Relaxed surfaces of Li2Cu5S5 (C2)

Miller indices refer to the conventional cell with roughly a = 11.9 Å, b = 5.3 Å, c = 8.4 Å, beta = 135.1°. A slab's termination, or an adsorbate's site, needn't be the most stable one. Unless it was free, the lattice is the bulk crystal's, which may come from another functional.

A (11-2) slab (20 Cu, 8 Li and 20 S atoms), relaxed in r2SCAN with the first 24 atoms held:
48
Lattice="6.5142 0 0 -3.2271 9.4051 0 0 0 24.9384" pbc="T T F"
Cu 3.245 5.608 10.144
Cu 3.195 1.9 10.195
Cu 0.045 3.756 10.204
Cu -0.004 7.575 10.177
Cu -3.178 9.39 10.153
S 2.144 0.015 10.944
S 2.193 3.756 10.943
S 2.223 7.529 10.924
S 5.438 1.908 10.962
S -1.111 5.653 10.969
Li 4.344 0.011 11.717
Li 1.091 5.659 11.72
Cu 2.23 3.753 13.228
Cu -1.089 9.377 13.218
Cu 5.404 1.938 13.252
Cu -1.139 5.668 13.269
Cu 2.225 7.524 13.278
S 4.297 0.016 14.043
S 1.117 1.893 13.998
S 4.324 3.783 14.018
S 1.105 5.677 14.036
S -2.141 7.525 14.017
Li 6.498 0.023 14.794
Li 0.011 3.779 14.791
Cu 4.311 3.759 7.407
Cu 1.129 1.866 7.588
Cu 1.146 5.64 7.596
Cu -2.174 7.574 7.588
Cu 1.075 9.358 7.592
S 0.012 3.76 7.706
S 6.485 0.022 7.791
S 3.271 1.877 7.799
S 3.292 5.656 7.772
S 0.007 7.499 7.814
Li 5.415 1.914 8.699
Li -1.079 5.607 8.7
Cu 4.332 3.791 16.342
Cu 1.073 5.72 16.349
Cu 4.27 0.067 16.383
Cu 1.095 1.889 16.406
Cu -2.1 7.521 16.358
S 3.25 1.942 16.985
S 0.022 7.575 17.014
S 6.496 0.02 17.084
S -0.002 3.804 17.09
S 3.248 5.682 17.061
Li 2.183 3.774 18.08
Li 2.17 7.582 18.08

A (31-1) slab (20 Cu, 8 Li and 20 S atoms), relaxed in r2SCAN with the first 24 atoms held:
48
Lattice="6.515 0 0 -3.2613 9.416 0 0 0 24.9349" pbc="T T F"
Li 2.148 7.516 10.14
Li -1.108 5.643 10.153
S 6.502 0.005 10.925
S 3.233 1.867 10.891
S -0.007 3.728 10.885
S 3.224 5.621 10.926
S -0.038 7.554 10.936
Cu 4.344 0.031 11.645
Cu 1.07 1.835 11.626
Cu 4.284 3.728 11.658
Cu 1.077 5.636 11.724
Cu -2.2 7.569 11.723
Li 3.227 1.871 13.223
Li -0.032 3.744 13.21
S 1.044 1.849 13.997
S 4.297 3.782 14.007
S 1.061 5.649 13.996
S -2.209 7.511 13.961
S 1.067 9.372 13.955
Cu -1.097 5.675 14.715
Cu 2.143 7.479 14.696
Cu -1.157 9.372 14.728
Cu 5.412 1.864 14.795
Cu 2.135 3.797 14.793
Li 1.093 1.91 6.876
Li 1.093 9.403 6.879
S -1.093 5.639 7.842
S 2.17 7.528 7.846
S 2.192 0.026 7.892
S 5.444 1.859 7.9
S 2.159 3.741 7.922
Cu 3.242 5.601 8.448
Cu -0.002 3.792 8.532
Cu -0.05 7.508 8.52
Cu 3.291 1.929 8.63
Cu -3.213 9.399 8.62
Li -2.217 7.534 16.242
Li 1.059 9.357 16.237
Cu -0.1 3.743 16.961
S 2.064 3.74 17.087
S -1.166 5.627 17.112
S 5.357 1.858 17.153
S 2.155 7.522 17.24
S -1.1 9.382 17.219
Cu 3.174 1.918 17.319
Cu 3.167 5.565 17.327
Cu -0.011 0.036 17.498
Cu -0.019 7.441 17.483

A (42-3) slab (30 Cu, 12 Li and 30 S atoms), relaxed in r2SCAN with the first 24 atoms held:
72
Lattice="6.515 0 0 2.1219 15.3512 0 0 0 23.6408" pbc="T T F"
Cu 3.271 4.579 10.842
Cu 5.396 10.798 10.836
Li 3.26 0.017 10.883
S 1.077 0.791 10.903
Cu 5.445 1.589 10.887
S 5.429 3.86 10.869
S 3.254 6.889 10.913
Cu 7.545 7.663 10.911
Li 3.229 9.215 10.892
S 7.558 10.011 10.853
S 5.388 13.036 10.891
Cu 3.225 13.771 10.921
S 2.15 3.874 12.736
Cu 6.503 4.661 12.72
Cu 6.499 13.793 12.725
S 4.361 0.752 12.796
Cu 2.137 1.526 12.795
Li 4.336 3.078 12.775
S 6.494 6.899 12.774
Cu 4.331 7.634 12.804
Li 6.488 9.231 12.766
S 4.305 10.005 12.786
Cu 2.158 10.803 12.77
S 2.142 13.074 12.752
Li 7.816 12.445 6.726
Li 5.544 6.313 6.766
S 5.492 3.932 6.942
S 7.565 10.06 6.927
S 5.5 13.006 6.968
S 1.03 0.685 7.084
S 3.194 6.798 7.093
Cu 5.713 1.849 7.544
Cu 3.516 4.6 7.613
Cu 1.405 8.032 7.614
Cu 3.676 13.961 7.647
Cu 5.69 10.931 7.702
Cu 2.091 10.669 8.849
Cu 2.118 1.528 8.855
Cu 6.422 4.545 8.924
Cu 4.28 7.67 8.919
Cu 6.407 13.734 8.922
S 4.312 0.801 8.963
S 6.46 6.951 8.989
S 4.273 9.952 9.002
S 2.158 12.982 9.005
S 2.097 3.763 9.071
Li 2.089 6.082 9.057
Li 8.575 15.299 9.053
Li 0.998 3.085 14.601
Li 7.533 12.236 14.607
S 1.089 0.762 14.67
S 5.334 3.859 14.663
Cu 3.183 4.675 14.726
S 3.228 6.948 14.658
Cu 7.537 7.58 14.733
S 7.56 9.915 14.658
S 5.369 13.089 14.663
Cu 3.188 13.854 14.664
Cu 5.384 1.443 14.813
Cu 5.313 10.724 14.779
Cu 4.727 8.008 15.917
Cu 2.445 1.763 16.146
Cu 6.619 4.921 16.082
Cu 2.458 10.8 16.08
Cu 6.82 14.127 16.055
S 4.29 0.791 16.639
S 2.05 3.911 16.572
S 2.144 12.976 16.555
S 6.526 7.003 16.688
S 4.383 10.022 16.725
Li 2.335 6.315 16.891
Li 4.47 12.446 16.883
